Relaxed structures: Ca3SnSe4

Biaxial strain was applied to Ca3SnSe4 in the (001) plane. Positive strain is tensile. The atoms and the rest of the lattice relaxed, so that the only stress is the imposed one.

Ca3SnSe4 (P4/mmm), relaxed in rVV10 (Quantum ESPRESSO):
{"group": "P4/mmm", "cell": {"a": 4.229, "c": 11.996}, "sites": [["Ca", "1a", 0, 0, 0], ["Ca", "2h", 0.5, 0.5, 0.2488], ["Se", "1c", 0.5, 0.5, 0], ["Se", "1d", 0.5, 0.5, 0.5], ["Se", "2g", 0, 0, 0.2465], ["Sn", "1b", 0, 0, 0.5]]}

Ca3SnSe4 (P4/mmm), relaxed in AM05 (SIESTA):
{"group": "P4/mmm", "cell": {"a": 4.198, "c": 11.908}, "sites": [["Ca", "1a", 0, 0, 0], ["Ca", "2h", 0.5, 0.5, 0.2491], ["Se", "1c", 0.5, 0.5, 0], ["Se", "1d", 0.5, 0.5, 0.5], ["Se", "2g", 0, 0, 0.2472], ["Sn", "1b", 0, 0, 0.5]]}

Ca3SnSe4 (P4/mmm), -0.8% biaxial strain in the (001) plane, relaxed in HSE06 (our DFT code):
{"group": "P4/mmm", "cell": {"a": 4.184, "c": 12.006}, "sites": [["Ca", "1a", 0, 0, 0], ["Ca", "2h", 0.5, 0.5, 0.2494], ["Se", "1c", 0.5, 0.5, 0], ["Se", "1d", 0.5, 0.5, 0.5], ["Se", "2g", 0, 0, 0.2481], ["Sn", "1b", 0, 0, 0.5]]}

Ca3SnSe4 (P4/mmm), -0.8% biaxial strain in the (001) plane, relaxed in PBEsol (our DFT code):
{"group": "P4/mmm", "cell": {"a": 4.136, "c": 11.858}, "sites": [["Ca", "1a", 0, 0, 0], ["Ca", "2h", 0.5, 0.5, 0.2493], ["Se", "1c", 0.5, 0.5, 0], ["Se", "1d", 0.5, 0.5, 0.5], ["Se", "2g", 0, 0, 0.2479], ["Sn", "1b", 0, 0, 0.5]]}

Ca3SnSe4 (P4/mmm), -0.8% biaxial strain in the (001) plane, relaxed in r2SCAN (our DFT code):
{"group": "P4/mmm", "cell": {"a": 4.181, "c": 11.993}, "sites": [["Ca", "1a", 0, 0, 0], ["Ca", "2h", 0.5, 0.5, 0.2494], ["Se", "1c", 0.5, 0.5, 0], ["Se", "1d", 0.5, 0.5, 0.5], ["Se", "2g", 0, 0, 0.2478], ["Sn", "1b", 0, 0, 0.5]]}

Ca3SnSe4 (P4/mmm), -0.8% biaxial strain in the (001) plane, relaxed in AM05 (SIESTA):
{"group": "P4/mmm", "cell": {"a": 4.164, "c": 11.936}, "sites": [["Ca", "1a", 0, 0, 0], ["Ca", "2h", 0.5, 0.5, 0.2492], ["Se", "1c", 0.5, 0.5, 0], ["Se", "1d", 0.5, 0.5, 0.5], ["Se", "2g", 0, 0, 0.2473], ["Sn", "1b", 0, 0, 0.5]]}

Ca3SnSe4 (P4/mmm), -1.6% biaxial strain in the (001) plane, relaxed in HSE06 (our DFT code):
{"group": "P4/mmm", "cell": {"a": 4.15, "c": 12.037}, "sites": [["Ca", "1a", 0, 0, 0], ["Ca", "2h", 0.5, 0.5, 0.2495], ["Se", "1c", 0.5, 0.5, 0], ["Se", "1d", 0.5, 0.5, 0.5], ["Se", "2g", 0, 0, 0.2482], ["Sn", "1b", 0, 0, 0.5]]}

Ca3SnSe4 (P4/mmm), -1.6% biaxial strain in the (001) plane, relaxed in PBEsol (our DFT code):
{"group": "P4/mmm", "cell": {"a": 4.102, "c": 11.886}, "sites": [["Ca", "1a", 0, 0, 0], ["Ca", "2h", 0.5, 0.5, 0.2493], ["Se", "1c", 0.5, 0.5, 0], ["Se", "1d", 0.5, 0.5, 0.5], ["Se", "2g", 0, 0, 0.2481], ["Sn", "1b", 0, 0, 0.5]]}

Ca3SnSe4 (P4/mmm), -1.6% biaxial strain in the (001) plane, relaxed in r2SCAN (our DFT code):
{"group": "P4/mmm", "cell": {"a": 4.148, "c": 12.024}, "sites": [["Ca", "1a", 0, 0, 0], ["Ca", "2h", 0.5, 0.5, 0.2494], ["Se", "1c", 0.5, 0.5, 0], ["Se", "1d", 0.5, 0.5, 0.5], ["Se", "2g", 0, 0, 0.2479], ["Sn", "1b", 0, 0, 0.5]]}

Ca3SnSe4 (P4/mmm), -1.6% biaxial strain in the (001) plane, relaxed in AM05 (SIESTA):
{"group": "P4/mmm", "cell": {"a": 4.131, "c": 11.964}, "sites": [["Ca", "1a", 0, 0, 0], ["Ca", "2h", 0.5, 0.5, 0.2493], ["Se", "1c", 0.5, 0.5, 0], ["Se", "1d", 0.5, 0.5, 0.5], ["Se", "2g", 0, 0, 0.2474], ["Sn", "1b", 0, 0, 0.5]]}

Ca3SnSe4 (P4/mmm), -2.4% biaxial strain in the (001) plane, relaxed in HSE06 (our DFT code):
{"group": "P4/mmm", "cell": {"a": 4.117, "c": 12.069}, "sites": [["Ca", "1a", 0, 0, 0], ["Ca", "2h", 0.5, 0.5, 0.2495], ["Se", "1c", 0.5, 0.5, 0], ["Se", "1d", 0.5, 0.5, 0.5], ["Se", "2g", 0, 0, 0.2483], ["Sn", "1b", 0, 0, 0.5]]}

Ca3SnSe4 (P4/mmm), -2.4% biaxial strain in the (001) plane, relaxed in PBEsol (our DFT code):
{"group": "P4/mmm", "cell": {"a": 4.069, "c": 11.913}, "sites": [["Ca", "1a", 0, 0, 0], ["Ca", "2h", 0.5, 0.5, 0.2494], ["Se", "1c", 0.5, 0.5, 0], ["Se", "1d", 0.5, 0.5, 0.5], ["Se", "2g", 0, 0, 0.2482], ["Sn", "1b", 0, 0, 0.5]]}

Ca3SnSe4 (P4/mmm), -2.4% biaxial strain in the (001) plane, relaxed in r2SCAN (our DFT code):
{"group": "P4/mmm", "cell": {"a": 4.114, "c": 12.055}, "sites": [["Ca", "1a", 0, 0, 0], ["Ca", "2h", 0.5, 0.5, 0.2495], ["Se", "1c", 0.5, 0.5, 0], ["Se", "1d", 0.5, 0.5, 0.5], ["Se", "2g", 0, 0, 0.248], ["Sn", "1b", 0, 0, 0.5]]}

Ca3SnSe4 (P4/mmm), -2.4% biaxial strain in the (001) plane, relaxed in rVV10 (Quantum ESPRESSO):
{"group": "P4/mmm", "cell": {"a": 4.127, "c": 12.087}, "sites": [["Ca", "1a", 0, 0, 0], ["Ca", "2h", 0.5, 0.5, 0.2491], ["Se", "1c", 0.5, 0.5, 0], ["Se", "1d", 0.5, 0.5, 0.5], ["Se", "2g", 0, 0, 0.2469], ["Sn", "1b", 0, 0, 0.5]]}

Ca3SnSe4 (P4/mmm), -2.4% biaxial strain in the (001) plane, relaxed in AM05 (SIESTA):
{"group": "P4/mmm", "cell": {"a": 4.097, "c": 11.991}, "sites": [["Ca", "1a", 0, 0, 0], ["Ca", "2h", 0.5, 0.5, 0.2494], ["Se", "1c", 0.5, 0.5, 0], ["Se", "1d", 0.5, 0.5, 0.5], ["Se", "2g", 0, 0, 0.2475], ["Sn", "1b", 0, 0, 0.5]]}

Ca3SnSe4 (P4/mmm), -2.4% biaxial strain in the (001) plane, other dimensions held, relaxed in HSE06 (our DFT code):
{"group": "P4/mmm", "cell": {"a": 4.117, "c": 11.974}, "sites": [["Ca", "1a", 0, 0, 0], ["Ca", "2h", 0.5, 0.5, 0.2495], ["Se", "1c", 0.5, 0.5, 0], ["Se", "1d", 0.5, 0.5, 0.5], ["Se", "2g", 0, 0, 0.2482], ["Sn", "1b", 0, 0, 0.5]]}

Ca3SnSe4 (P4/mmm), -2.4% biaxial strain in the (001) plane, other dimensions held, relaxed in PBEsol (our DFT code):
{"group": "P4/mmm", "cell": {"a": 4.069, "c": 11.831}, "sites": [["Ca", "1a", 0, 0, 0], ["Ca", "2h", 0.5, 0.5, 0.2493], ["Se", "1c", 0.5, 0.5, 0], ["Se", "1d", 0.5, 0.5, 0.5], ["Se", "2g", 0, 0, 0.248], ["Sn", "1b", 0, 0, 0.5]]}

Ca3SnSe4 (P4/mmm), -2.4% biaxial strain in the (001) plane, other dimensions held, relaxed in r2SCAN (our DFT code):
{"group": "P4/mmm", "cell": {"a": 4.114, "c": 11.963}, "sites": [["Ca", "1a", 0, 0, 0], ["Ca", "2h", 0.5, 0.5, 0.2494], ["Se", "1c", 0.5, 0.5, 0], ["Se", "1d", 0.5, 0.5, 0.5], ["Se", "2g", 0, 0, 0.2479], ["Sn", "1b", 0, 0, 0.5]]}

Ca3SnSe4 (P4/mmm), -2.4% biaxial strain in the (001) plane, other dimensions held, relaxed in AM05 (SIESTA):
{"group": "P4/mmm", "cell": {"a": 4.097, "c": 11.908}, "sites": [["Ca", "1a", 0, 0, 0], ["Ca", "2h", 0.5, 0.5, 0.2493], ["Se", "1c", 0.5, 0.5, 0], ["Se", "1d", 0.5, 0.5, 0.5], ["Se", "2g", 0, 0, 0.2474], ["Sn", "1b", 0, 0, 0.5]]}
